Relaxed surfaces of GeSi2O6 (C2)

Miller indices refer to the conventional cell with roughly a = 8.6 Å, b = 4.8 Å, c = 5.5 Å, beta = 90.4°. A slab's termination, or an adsorbate's site, needn't be the most stable one. Unless it was free, the lattice is the bulk crystal's, which may come from another functional.

A (001) slab (3 Ge, 18 O and 6 Si atoms), relaxed in r2SCAN+rVV10:
27
Lattice="4.8396 0 0 -2.4198 4.2779 0 0 0 29.5632" pbc="T T F"
O 2.428 2.167 7.862
O 0.267 0.7 7.981
O 0.172 3.789 8.095
Si 1.787 0.836 8.506
Ge 1.822 3.622 8.586
O 1.78 0.965 10.124
O 1.955 3.538 10.336
Si 1.571 2.19 11.161
O 0.045 2.343 11.659
O 2.465 1.892 12.469
Si -0.834 1.935 12.95
O 4.496 0.49 13.485
O -0.682 3.004 14.16
Ge -1.737 4.233 14.782
O 1.738 1.184 15.403
O 2.077 3.698 16.078
Si 1.586 2.253 16.614
O 0.046 2.296 17.094
O 2.465 1.845 17.905
Si -0.849 1.998 18.402
O 4.375 0.65 19.227
O -0.64 3.223 19.439
Ge 4.242 0.566 20.977
Si -0.633 3.352 21.057
O 2.592 0.399 21.469
O 2.687 3.488 21.582
O 0.008 2.021 21.701

A (001) slab (4 Ge, 24 O and 8 Si atoms), relaxed in r2SCAN+rVV10 with the first 12 atoms held:
36
Lattice="4.8396 0 0 -2.4198 4.2779 0 0 0 35.02" pbc="T T F"
O -1.402 2.963 14.182
Ge 2.415 4.233 14.782
O 1.018 1.225 15.381
O 1.41 3.711 16.104
Si 0.903 2.265 16.623
O -0.615 2.406 17.156
O 1.805 1.738 17.864
Si 3.322 1.878 18.397
O 3.83 0.433 18.916
O -1.402 2.918 19.639
Ge 2.415 4.188 20.238
O 1.018 1.181 20.838
O 1.712 2.14 7.862
O 4.392 0.672 7.977
O -0.544 3.761 8.103
Si 1.07 0.81 8.508
Ge 1.108 3.595 8.587
O 1.057 0.944 10.125
O 1.248 3.516 10.337
Si 0.861 2.169 11.164
O -0.659 2.333 11.672
O 1.762 1.861 12.466
Si 3.298 1.91 12.956
O 3.793 0.463 13.484
O 1.373 3.68 21.536
Si 0.878 2.233 22.064
O -0.658 2.282 22.554
O 1.761 1.81 23.348
Si 3.281 1.974 23.856
O 3.668 0.627 24.683
O -1.363 3.199 24.895
Ge 3.528 0.548 26.433
Si -1.35 3.333 26.512
O 1.876 0.382 26.917
O 1.972 3.471 27.043
O -0.708 2.003 27.158
